Relaxed surfaces of CuCo2O4H (Pmn21)

Miller indices refer to the conventional cell with roughly a = 2.8 Å, b = 10.0 Å, c = 4.9 Å. A slab's termination, or an adsorbate's site, needn't be the most stable one. Unless it was free, the lattice is the bulk crystal's, which may come from another functional.

A (010) slab (8 Co, 4 Cu, 4 H and 16 O atoms), relaxed in r2SCAN+U:
32
Lattice="2.8413 0 0 0 4.9235 0 0 0 33.8914" pbc="T T F"
H 1.421 4.023 7.162
O 0 1.671 8.133
O 1.421 4.098 8.121
Co 1.421 0.869 9.08
Co 0 3.258 9.107
O 0 0.01 10.059
O 1.421 2.472 10.072
Cu 0 0.008 11.911
Cu 1.421 2.463 11.931
O 0 0.002 13.773
O 1.421 2.46 13.78
Co 1.421 0.808 14.747
Co 0 3.296 14.752
O 0 1.638 15.714
O 1.421 4.108 15.709
H 0 1.638 16.773
H 1.421 4.1 17.119
O 0 1.646 18.182
O 1.421 4.1 18.178
Co 1.421 0.835 19.139
Co 0 3.269 19.144
O 1.421 2.464 20.119
O 0 4.922 20.111
Cu 0 0.001 21.961
Cu 1.421 2.47 21.98
O 0 0.01 23.82
O 1.421 2.471 23.832
Co 1.421 0.796 24.785
Co 0 3.331 24.811
O 0 1.637 25.771
O 1.421 4.132 25.759
H 0 1.561 26.729

A (111) slab (20 Co, 10 Cu, 10 H and 40 O atoms), relaxed in r2SCAN+U with the first 32 atoms held:
80
Lattice="5.6845 0 0 1.4202 10.3437 0 0 0 26.8923" pbc="T T F"
O 1.419 3.488 11.517
O 4.267 3.484 11.519
H 1.419 4.518 11.769
O 2.844 7.957 11.769
O 5.683 7.955 11.767
H 4.261 4.85 11.85
Co 2.854 2.358 12.093
Co 5.674 2.357 12.079
O 1.425 5.883 12.107
O 4.261 5.88 12.103
Cu 2.842 9.762 12.211
Cu 5.685 9.754 12.209
O 1.421 1.218 12.651
O 4.266 1.215 12.652
Co 2.832 6.624 13.124
Co 5.697 6.617 13.136
O 2.847 2.898 13.91
O 5.683 2.903 13.907
H 5.683 3.933 14.159
H 2.841 4.265 14.241
O 1.424 7.372 14.16
O 4.263 7.369 14.157
Co 1.434 1.772 14.483
Co 4.254 1.772 14.47
O 2.841 5.295 14.493
O 5.69 5.298 14.498
Cu 1.422 9.176 14.601
Cu 4.264 9.169 14.599
O 2.846 0.63 15.042
O 5.685 0.633 15.041
Co 1.412 6.038 15.515
Co 4.276 6.031 15.526
H 1.421 6.35 6.869
O 1.421 7.206 7.305
O 4.263 7.162 7.375
Co 2.89 7.747 8.359
Co 5.636 7.747 8.359
O 2.842 4.004 9.116
O 5.686 4.002 9.114
H 2.847 5.011 9.289
H 5.681 5.008 9.287
O 1.421 8.578 9.378
O 4.263 8.559 9.399
Co 1.422 2.998 9.739
O 2.838 6.493 9.702
O 5.689 6.493 9.703
Co 4.263 2.996 9.751
Cu 1.421 10.322 9.935
Cu 4.263 10.324 9.938
O 2.841 1.817 10.242
O 5.686 1.815 10.25
Co 1.421 7.219 10.718
Co 4.264 7.213 10.717
O 1.432 2.326 16.292
O 4.264 2.343 16.294
O 2.842 6.795 16.518
O 5.688 6.792 16.528
H 4.264 3.377 16.56
H 1.418 3.732 16.658
Co 2.835 1.21 16.848
Co 5.702 1.211 16.882
O 1.42 4.736 16.925
O 4.264 4.734 16.933
Cu 2.851 8.576 17.074
Cu 5.683 8.581 17.077
O 1.432 0.072 17.403
O 4.263 0.076 17.406
Co 2.86 5.592 17.909
Co 5.669 5.573 17.914
O 2.844 1.731 18.708
O 5.696 1.692 18.716
H 2.828 2.671 18.913
O 1.424 6.241 18.89
O 4.263 6.269 18.882
Co 1.392 0.504 19.194
Co 4.308 0.508 19.194
Cu 1.422 8.024 19.264
Cu 4.269 8.057 19.279
O 1.426 9.787 19.734
O 4.271 9.816 19.76

A (001) slab (12 Co, 6 Cu, 6 H and 24 O atoms), relaxed in r2SCAN+U with the first 16 atoms held:
48
Lattice="2.8413 0 0 0 10.0467 0 0 0 28.0957" pbc="T T F"
Cu 0 0.004 11.995
O 0 1.857 11.993
O 0 8.192 11.997
Co 1.421 2.831 12.829
Co 1.421 7.22 12.803
O 0 3.788 13.641
H 0 5.194 13.633
O 0 6.255 13.633
O 1.421 1.854 14.458
O 1.421 8.19 14.455
Cu 1.421 10.043 14.457
Co 0 2.827 15.265
Co 0 7.216 15.291
O 1.421 3.792 16.095
H 1.421 4.852 16.095
O 1.421 6.259 16.102
Cu 0 0.001 7.198
O 0 1.823 7.152
O 0 8.215 7.152
Co 1.421 2.72 7.94
Co 1.421 7.325 7.925
O 0 3.777 8.686
H 0 5.188 8.695
O 0 6.255 8.686
Cu 1.421 10.042 9.448
O 1.421 1.865 9.569
O 1.421 8.173 9.559
Co 0 2.842 10.343
Co 0 7.198 10.371
O 1.421 3.798 11.176
H 1.421 4.857 11.176
O 1.421 6.253 11.183
Cu 0 0.006 16.928
O 0 1.859 16.917
O 0 8.196 16.915
Co 1.421 7.235 17.728
Co 1.421 2.824 17.754
O 0 6.268 18.55
O 0 3.784 18.554
H 0 5.221 18.577
Cu 1.421 10.045 19.279
O 1.421 1.858 19.4
O 1.421 8.196 19.384
Co 0 2.918 20.164
Co 0 7.122 20.193
O 1.421 3.771 20.981
H 1.421 4.833 21.024
O 1.421 6.268 20.972

A (013) slab (28 Co, 14 Cu, 14 H and 56 O atoms), relaxed in r2SCAN+U with the first 48 atoms held:
112
Lattice="2.8413 0 0 0 30.5395 0 0 0 27.2035" pbc="T T F"
O 0 17.146 11.219
H 0 16.099 11.39
Cu 1.421 21.017 11.421
O 0 14.713 11.623
O 1.421 19.188 11.718
Co 0 23.941 11.762
O 0 2.626 11.929
Co 1.421 8.049 11.863
O 1.421 27.463 12.035
Cu 0 0.798 12.229
H 1.421 26.074 12.255
O 1.421 25.028 12.425
O 0 29.504 12.53
Co 1.421 3.722 12.596
O 1.421 12.936 12.742
Co 0 18.362 12.699
O 0 7.231 12.838
H 0 6.184 13.009
Cu 1.421 11.102 13.041
O 0 4.798 13.243
O 1.421 9.273 13.338
Co 0 14.026 13.381
O 0 23.25 13.549
Co 1.421 28.673 13.483
O 1.421 17.548 13.655
Cu 0 21.422 13.849
H 1.421 16.159 13.874
O 1.421 15.112 14.045
O 0 19.588 14.15
Co 1.421 24.346 14.216
Co 0 8.446 14.319
O 1.421 3.021 14.362
O 0 27.855 14.458
H 0 26.808 14.629
Cu 1.421 1.187 14.66
O 0 25.422 14.863
Co 0 4.111 15.001
O 1.421 29.897 14.957
Co 1.421 18.758 15.103
O 0 13.335 15.168
O 1.421 7.633 15.274
H 1.421 6.244 15.494
Cu 0 11.507 15.469
O 1.421 5.197 15.665
O 0 9.673 15.77
Co 1.421 14.431 15.836
Co 0 29.071 15.939
O 1.421 23.645 15.982
O 0 1.832 7.143
Cu 0 0.056 7.484
O 0 28.77 7.733
Co 1.421 2.857 7.803
O 1.421 12.077 7.925
Cu 1.421 10.278 8.29
O 0 3.976 8.378
O 1.421 8.486 8.543
Co 0 13.062 8.537
Co 1.421 28.016 8.632
O 0 22.403 8.79
H 1.421 15.225 8.942
O 1.421 14.283 9.131
Cu 0 20.609 9.103
O 0 18.783 9.328
Co 1.421 23.421 9.417
O 1.421 2.241 9.535
Co 0 7.73 9.475
O 0 27.073 9.562
Cu 1.421 0.39 9.707
H 0 26.048 9.737
O 0 24.584 9.977
Co 0 3.337 10.127
O 1.421 29.1 10.124
O 0 12.551 10.335
Co 1.421 18.063 10.256
O 1.421 6.853 10.401
Cu 0 10.689 10.528
H 1.421 5.457 10.628
O 1.421 4.416 10.815
O 0 8.873 10.927
Co 1.421 13.639 10.989
Co 0 28.268 11.077
O 1.421 22.856 11.169
O 0 17.94 16.069
Cu 1.421 21.782 16.162
H 0 16.897 16.27
O 0 15.51 16.473
O 1.421 19.98 16.575
Co 0 24.756 16.596
O 0 3.441 16.821
Co 1.421 8.85 16.75
O 1.421 28.27 16.897
Cu 0 1.596 16.97
H 1.421 26.693 17.194
O 1.421 25.705 17.349
Co 1.421 4.589 17.417
O 0 30.326 17.393
O 1.421 13.751 17.612
Co 0 19.054 17.552
O 0 8.048 17.707
Cu 1.421 11.893 17.782
H 0 6.559 18.036
O 0 5.536 18.119
O 1.421 10.101 18.185
Co 0 14.906 18.201
Co 1.421 29.454 18.307
O 1.421 18.352 18.466
H 1.421 16.916 18.762
O 1.421 15.873 18.883
Co 0 9.17 19.155
O 0 28.738 19.305
H 0 27.781 19.415
O 1.421 8.553 20.061

A (201) slab (32 Co, 16 Cu, 16 H and 64 O atoms), relaxed in r2SCAN+U with the first 48 atoms held:
128
Lattice="10.0467 0 0 0 10.2487 0 0 0 25.2885" pbc="T T F"
Cu 0.004 8.277 10.711
O 1.857 8.279 10.71
O 8.192 8.276 10.711
Co 2.831 2.352 10.942
Co 7.22 2.377 10.935
O 3.788 6.696 11.167
H 5.194 6.703 11.165
O 6.255 6.703 11.165
O 1.854 0.786 11.394
O 8.19 0.789 11.393
Cu 10.043 0.788 11.393
Co 2.827 5.136 11.617
Co 7.216 5.111 11.624
O 3.792 9.462 11.847
H 4.852 9.462 11.847
O 6.259 9.455 11.849
Cu 0.004 3.547 12.076
O 1.857 3.548 12.075
O 8.192 3.545 12.076
Co 2.831 7.87 12.307
Co 7.22 7.895 12.3
O 3.788 1.966 12.532
H 5.194 1.973 12.53
O 6.255 1.973 12.53
O 1.854 6.304 12.759
O 8.19 6.307 12.758
Cu 10.043 6.306 12.758
Co 2.827 0.405 12.982
Co 7.216 0.38 12.989
O 3.792 4.732 13.212
H 4.852 4.732 13.212
O 6.259 4.725 13.214
Cu 0.004 9.065 13.441
O 1.857 9.066 13.44
O 8.192 9.063 13.441
Co 2.831 3.14 13.672
Co 7.22 3.164 13.665
O 3.788 7.484 13.897
H 5.194 7.491 13.895
O 6.255 7.491 13.895
O 1.854 1.574 14.124
O 8.19 1.577 14.123
Cu 10.043 1.575 14.123
Co 2.827 5.923 14.347
Co 7.216 5.899 14.354
O 3.792 0.001 14.577
H 4.852 0.001 14.577
O 6.259 10.243 14.579
H 5.347 0.394 7.012
O 3.687 0.361 7.095
O 6.352 0.387 7.06
Co 2.777 9.143 7.635
O 3.739 3.152 7.746
H 4.752 3.169 7.688
Co 7.278 9.099 7.656
O 6.321 3.148 7.784
O 1.821 7.596 7.989
O 8.232 7.6 8.005
Cu 0.009 7.625 8.136
Co 2.914 1.569 8.239
Co 7.146 1.628 8.234
O 6.291 5.868 8.436
O 3.77 5.858 8.485
H 5.261 5.871 8.487
O 1.854 0.04 8.704
O 8.199 0.041 8.671
Cu 0.001 10.157 8.79
Co 7.145 4.31 8.915
Co 2.914 4.355 8.912
H 4.819 8.7 9.036
O 3.781 8.665 9.098
O 6.271 8.672 9.097
O 1.854 2.757 9.336
O 8.197 2.756 9.354
Cu 0.008 2.723 9.455
Co 2.818 7.051 9.527
Co 7.229 7.081 9.525
O 3.795 1.183 9.81
H 5.191 1.193 9.77
O 6.256 1.18 9.795
O 1.853 5.507 10.027
O 8.196 5.52 10.02
Cu 10.045 5.53 10.063
Co 7.22 9.839 10.274
Co 2.826 9.863 10.271
O 3.789 3.93 10.485
H 4.844 3.946 10.454
O 6.264 3.937 10.486
O 8.188 4.347 14.775
O 1.862 4.352 14.78
Cu 0.003 4.314 14.871
Co 2.84 8.662 15.016
Co 7.212 8.687 15.01
O 3.767 2.766 15.288
H 5.229 2.779 15.296
O 6.269 2.769 15.287
O 1.861 7.101 15.458
O 8.185 7.101 15.461
Cu 10.044 7.063 15.556
Co 2.813 1.222 15.756
Co 7.224 1.19 15.764
O 3.782 5.514 15.967
H 4.828 5.518 15.96
O 6.283 5.504 15.976
O 8.195 9.849 16.139
Cu 10.045 9.802 16.186
O 1.848 9.86 16.15
Co 2.713 3.931 16.357
Co 7.344 3.959 16.368
O 6.266 8.241 16.637
Cu 10.038 2.408 16.674
O 3.768 8.257 16.653
H 5.23 8.304 16.652
O 1.804 2.412 16.781
O 8.232 2.411 16.793
Co 2.712 6.699 17.044
Co 7.344 6.667 17.042
H 4.736 0.678 17.307
O 6.318 0.671 17.33
O 3.722 0.709 17.357
Cu 0.018 5.155 17.425
O 1.839 5.144 17.477
O 8.241 5.138 17.466
Co 2.769 9.395 17.641
Co 7.238 9.44 17.633
O 1.821 7.9 18.142
Cu 10.03 7.869 18.075
O 8.203 7.897 18.157

A (102) slab (24 Co, 12 Cu, 12 H and 48 O atoms), relaxed in r2SCAN+U with the first 38 atoms held:
96
Lattice="7.5188 0 0 0 10.0467 0 0 0 24.9967" pbc="T T F"
Cu 2.686 0.004 10.483
O 2.685 1.857 10.482
O 2.687 8.192 10.485
O 1.073 3.792 10.791
H 1.073 4.852 10.791
O 1.078 6.259 10.797
Co 6.974 2.827 11.094
Co 6.991 7.216 11.113
O 5.373 1.854 11.415
O 5.37 8.19 11.412
Cu 5.372 10.043 11.414
O 3.763 3.788 11.727
H 3.758 5.194 11.721
O 3.758 6.255 11.721
Co 2.158 2.831 12.044
Co 2.141 7.22 12.024
Cu 0.538 0.004 12.344
O 0.537 1.857 12.343
O 0.539 8.192 12.345
O 6.444 3.792 12.652
H 6.444 4.852 12.652
O 6.449 6.259 12.657
Co 4.827 2.827 12.954
Co 4.844 7.216 12.974
O 3.225 1.854 13.275
O 3.223 8.19 13.273
Cu 3.224 10.043 13.274
O 1.616 3.788 13.587
H 1.611 5.194 13.582
O 1.611 6.255 13.582
Co 0.011 2.831 13.904
Co 7.513 7.22 13.885
Cu 5.91 0.004 14.204
O 5.909 1.857 14.203
O 5.911 8.192 14.206
O 4.297 3.792 14.512
H 4.297 4.852 14.512
O 4.302 6.259 14.518
H 5.351 4.728 7.027
O 5.346 3.718 7.069
O 5.322 6.358 7.099
Co 3.779 2.776 7.503
Co 3.81 7.263 7.518
O 2.251 1.83 7.713
O 2.246 8.239 7.728
Cu 2.263 0.006 7.862
O 0.487 3.771 8.044
H 0.492 5.264 8.04
O 0.494 6.291 7.991
Co 6.429 7.143 8.324
Co 6.474 2.929 8.359
O 4.865 1.859 8.634
Cu 4.724 0.01 8.734
O 4.86 8.204 8.666
O 3.22 3.8 8.911
H 3.253 4.869 8.858
O 3.217 6.265 8.92
Co 1.582 2.823 9.187
Co 1.6 7.228 9.203
O 7.516 1.856 9.55
O 7.517 8.196 9.544
Cu 0.011 10.045 9.585
H 5.918 5.195 9.839
O 5.894 3.79 9.879
O 5.909 6.256 9.862
Co 4.299 2.829 10.2
Co 4.283 7.221 10.183
Co 2.684 2.837 14.795
Co 2.706 7.208 14.814
O 1.096 1.863 15.105
O 1.094 8.184 15.102
Cu 1.05 0 15.186
O 6.994 3.779 15.475
H 6.993 5.196 15.477
O 6.988 6.259 15.464
Co 5.402 2.821 15.81
Co 5.384 7.225 15.788
O 3.765 1.855 16.033
O 3.777 8.2 16.041
Cu 3.709 0.007 16.073
O 2.123 3.786 16.381
H 2.184 4.822 16.403
O 2.14 6.28 16.402
Co 0.521 2.704 16.647
Co 0.55 7.34 16.645
Cu 6.511 10.04 16.823
O 6.498 1.803 16.935
O 6.502 8.23 16.929
O 4.737 3.731 17.32
H 4.722 5.299 17.285
O 4.748 6.316 17.337
Co 3.229 2.812 17.48
Co 3.175 7.282 17.49
Cu 1.63 0.021 17.777
O 1.648 8.232 17.849
O 1.651 1.845 17.864

A (012) slab (20 Co, 10 Cu, 10 H and 40 O atoms), relaxed in r2SCAN+U with the first 32 atoms held:
80
Lattice="2.8413 0 0 0 20.6877 0 0 0 26.8933" pbc="T T F"
Co 1.421 8.376 11.362
Co 0 18.723 11.388
O 0 2.975 11.852
O 1.421 13.317 11.856
Cu 0 1.176 12.295
Cu 1.421 11.512 12.296
Co 1.421 4.12 12.432
O 0 7.637 12.398
Co 0 14.454 12.407
O 1.421 17.986 12.404
H 0 6.607 12.65
O 1.421 9.712 12.736
H 1.421 16.618 12.732
O 0 20.059 12.738
O 0 5.243 12.992
O 1.421 15.589 12.984
Co 0 8.965 13.779
Co 1.421 19.306 13.753
O 1.421 3.559 14.247
O 0 13.904 14.243
Cu 1.421 1.754 14.687
Cu 0 12.105 14.686
Co 0 4.696 14.798
O 1.421 8.228 14.795
Co 1.421 15.049 14.823
O 0 18.566 14.789
H 0 17.536 15.041
H 1.421 6.86 15.123
O 0 10.301 15.129
O 1.421 20.642 15.127
O 1.421 5.831 15.375
O 0 16.172 15.383
O 0 1.836 7.137
O 1.421 12.089 7.123
Cu 0 0.091 7.601
Cu 1.421 10.324 7.627
Co 1.421 2.91 7.718
Co 0 13.12 7.655
H 1.421 15.309 7.899
O 1.421 8.556 8.018
O 0 18.976 7.995
O 0 4.067 8.211
O 1.421 14.382 8.153
Co 0 7.875 9.005
Co 1.421 18.309 8.956
O 1.421 2.418 9.489
O 0 12.748 9.487
Cu 1.421 0.588 9.804
Cu 0 10.906 9.823
O 0 17.433 9.948
Co 0 3.554 10.001
O 1.421 7.071 9.996
Co 1.421 13.886 10.053
H 0 16.437 10.223
H 1.421 5.704 10.335
O 0 9.126 10.364
O 1.421 19.488 10.378
O 1.421 4.679 10.605
O 0 15.009 10.598
Co 1.421 9.55 16.173
Co 0 19.902 16.167
O 1.421 14.475 16.636
O 0 4.168 16.662
Cu 0 2.345 16.959
Cu 1.421 12.638 16.958
Co 1.421 5.357 17.171
O 0 8.82 17.183
Co 0 15.632 17.156
O 1.421 19.176 17.184
O 0 0.575 17.52
O 1.421 10.897 17.517
H 0 7.364 17.637
H 1.421 17.612 17.597
O 0 6.352 17.803
O 1.421 16.641 17.829
Co 1.421 20.465 18.5
Co 0 10.037 18.553
O 1.421 9.483 19.503
O 0 19.831 19.552
H 0 18.886 19.74

A (211) slab (32 Co, 16 Cu, 16 H and 64 O atoms), relaxed in r2SCAN+U with the first 51 atoms held:
128
Lattice="10.2487 0 0 -4.7305 10.139 0 0 0 25.944" pbc="T T F"
O 0.789 2.207 10.935
H -0.786 5.576 10.936
Co 5.111 3.204 11.033
O -0.793 4.182 11.128
Co -2.379 7.641 11.119
Cu 0.788 0.371 11.185
O -3.944 8.669 11.436
O 1.966 6.722 11.471
O 3.545 2.297 11.613
Co 7.895 3.291 11.703
H 1.973 5.329 11.659
O 1.973 4.278 11.801
Co 0.405 7.735 11.788
Cu 3.547 0.456 11.862
O 4.732 6.81 12.146
O -1.182 8.759 12.111
O 6.307 2.391 12.288
H 4.732 5.759 12.289
Co 0.38 3.387 12.386
Cu 6.306 0.555 12.538
O 4.725 4.366 12.48
Co 3.14 7.824 12.472
O -2.765 6.906 12.824
O 1.574 8.853 12.788
O 9.063 2.481 12.965
H 7.491 5.512 13.011
Co 3.164 3.475 13.056
Co 5.923 7.919 13.141
Cu 9.065 0.639 13.215
O 7.491 4.462 13.154
O 0.001 6.994 13.499
O 4.336 8.942 13.464
O 1.577 2.575 13.64
H 0.001 5.943 13.641
Co 5.899 3.571 13.739
O -0.006 4.55 13.833
Co -1.591 8.008 13.825
Cu 1.575 0.739 13.89
O -3.157 9.037 14.141
O 2.754 7.09 14.176
O 4.333 2.664 14.318
Co -1.566 3.658 14.408
H 2.761 5.696 14.364
O 2.761 4.646 14.506
Co 1.193 8.103 14.493
Cu 4.334 0.823 14.567
O -0.395 9.126 14.816
O 5.52 7.178 14.851
O 7.095 2.759 14.993
H 5.52 6.127 14.994
Co 1.168 3.755 15.091
O 3.139 3.399 7.088
H 5.938 4.421 7.271
O 5.912 3.559 7.695
Co 1.658 2.688 7.771
O -1.612 6.403 8.08
O 0.08 1.799 8.264
Co 4.292 2.851 8.344
H -1.602 4.802 8.307
O -1.611 3.802 8.422
Co -3.093 7.362 8.519
Cu 0.118 0.032 8.652
O 1.18 6.455 8.724
H 1.211 5.457 8.768
O 5.617 8.354 8.751
O 2.786 1.903 8.966
Co 7.104 2.986 9.015
O 1.188 3.869 9.073
Co -0.417 7.316 9.102
Cu 2.659 0.099 9.294
O 3.899 6.511 9.414
O -1.931 8.406 9.435
O 5.554 2.01 9.584
Co -0.384 3.004 9.636
H 3.912 5.521 9.557
O 3.953 3.964 9.77
Co 2.35 7.413 9.809
Cu 5.529 0.202 9.959
O 6.693 6.553 10.084
O 0.792 8.49 10.084
O 8.263 2.124 10.245
H 6.718 5.129 10.244
Co 2.367 3.109 10.35
O 6.703 4.096 10.432
Co 5.119 7.568 10.384
Cu 8.272 0.286 10.528
O 3.537 8.58 10.745
O -0.782 6.634 10.786
O 5.519 4.729 15.215
Co 3.921 8.184 15.178
Cu 7.064 0.931 15.318
O -1.978 7.272 15.531
O 2.373 9.215 15.457
O -0.398 2.848 15.65
H -1.964 5.864 15.732
Co 3.977 3.832 15.81
Co -3.535 8.275 15.821
O -1.972 4.819 15.888
Cu -0.429 1.013 15.994
O 5.127 9.296 16.145
O 0.799 7.397 16.233
O 2.374 2.921 16.336
Co 6.69 3.82 16.425
H 0.82 6.401 16.393
Cu 2.307 1.094 16.617
O 0.77 4.876 16.584
Co -0.786 8.4 16.579
O -2.383 9.396 16.816
O 3.513 7.51 16.91
O 5.169 2.985 16.968
Cu 5.157 1.176 17.105
Co -0.792 3.913 17.108
H 3.427 5.915 17.105
Co 1.988 8.612 17.155
O 3.469 4.933 17.293
O 0.432 9.544 17.456
O 6.246 7.534 17.566
O 7.887 3.118 17.658
Co 1.895 4.017 17.701
H 6.303 6.582 17.706
Cu 7.909 1.307 17.846
Co 4.674 8.686 17.827
O 3.161 9.647 18.123
O 0.402 3.15 18.313
O -1.278 7.74 18.255
Co -2.759 8.625 18.429
Cu 0.378 1.319 18.493
O -4.325 9.659 18.819

A (112) slab (24 Co, 12 Cu, 12 H and 48 O atoms), relaxed in r2SCAN+U with the first 37 atoms held:
96
Lattice="7.5188 0 0 2.1474 10.2175 0 0 0 25.8352" pbc="T T F"
O 4.834 8.225 10.774
Cu 4.833 10.052 11.111
O 5.911 3.668 11.194
Co 1.62 7.15 11.215
Co 4.305 2.669 11.331
O 2.685 1.656 11.447
H 5.906 5.051 11.444
O 5.906 6.094 11.637
O 7.518 8.053 11.686
Cu 7.519 9.875 12.025
O 1.073 3.503 12.104
Co 4.288 6.988 12.111
Co 6.974 2.499 12.226
H 1.073 4.546 12.297
O 5.373 1.484 12.364
O 8.596 5.928 12.558
O 2.687 7.886 12.604
Cu 2.686 9.713 12.941
O 3.763 3.329 13.023
Co 6.991 6.811 13.044
Co 2.158 2.33 13.16
O 0.537 1.318 13.277
H 3.758 4.713 13.274
O 3.758 5.755 13.467
O 5.37 7.714 13.515
O 6.444 3.164 13.933
Co 2.141 6.649 13.94
Cu 5.372 9.536 13.854
Co 4.827 2.16 14.055
H 6.444 4.207 14.126
O 3.225 1.145 14.194
O 6.449 5.589 14.388
O 8.058 7.547 14.433
Cu 8.057 9.374 14.77
O 1.616 2.99 14.853
Co 4.844 6.472 14.874
Co 7.529 1.991 14.99
O 7.51 7.131 7.106
Co 6 7.845 7.672
H 2.523 5.814 7.999
O 2.648 6.77 7.967
O 4.384 8.751 8.056
O 5.349 4.024 8.392
Cu 2.25 0.273 8.544
H 5.381 5.015 8.495
Co 8.57 7.617 8.477
O 2.241 2.087 8.743
Co 3.767 3.037 8.685
O 5.381 6.625 8.874
O 7.012 8.577 8.997
O 8.029 3.951 9.336
Co 3.783 7.517 9.318
Cu 4.746 0.146 9.406
Co 6.45 3.049 9.542
H 8.029 4.936 9.539
O 4.887 1.97 9.637
O 8.075 6.462 9.824
O 2.173 8.401 9.865
O 3.23 3.802 10.233
Cu 2.168 10.206 10.239
Co 6.456 7.321 10.286
Co 1.62 2.821 10.366
O 7.518 1.824 10.53
H 3.242 5.273 10.521
O 3.232 6.27 10.714
O 5.91 0.982 15.088
H 1.616 4.399 15.129
O 1.615 5.428 15.329
O 3.238 7.384 15.313
Cu 3.2 9.196 15.741
O 4.304 2.815 15.768
Co 7.525 6.315 15.818
Co 2.681 1.833 15.861
O 1.099 0.823 15.995
H 4.315 3.811 15.963
O 4.279 5.291 16.265
O 5.917 7.223 16.256
Cu 5.844 9.04 16.616
O 6.99 2.612 16.701
Co 2.698 6.289 16.687
O 3.751 0.645 16.904
Co 5.413 1.616 16.862
H 6.87 4.17 16.975
O 8.641 7.086 17.128
O 6.898 5.151 17.194
Cu 8.656 8.879 17.346
Co 5.314 6.061 17.523
O 2.104 2.5 17.598
Co 0.511 1.361 17.665
O 6.503 0.412 17.778
H 2.124 3.445 17.787
O 3.786 6.943 18.037
Cu 3.783 8.763 18.304
Co 3.262 1.352 18.512
O 4.773 2.201 18.521
O 1.659 0.324 18.717
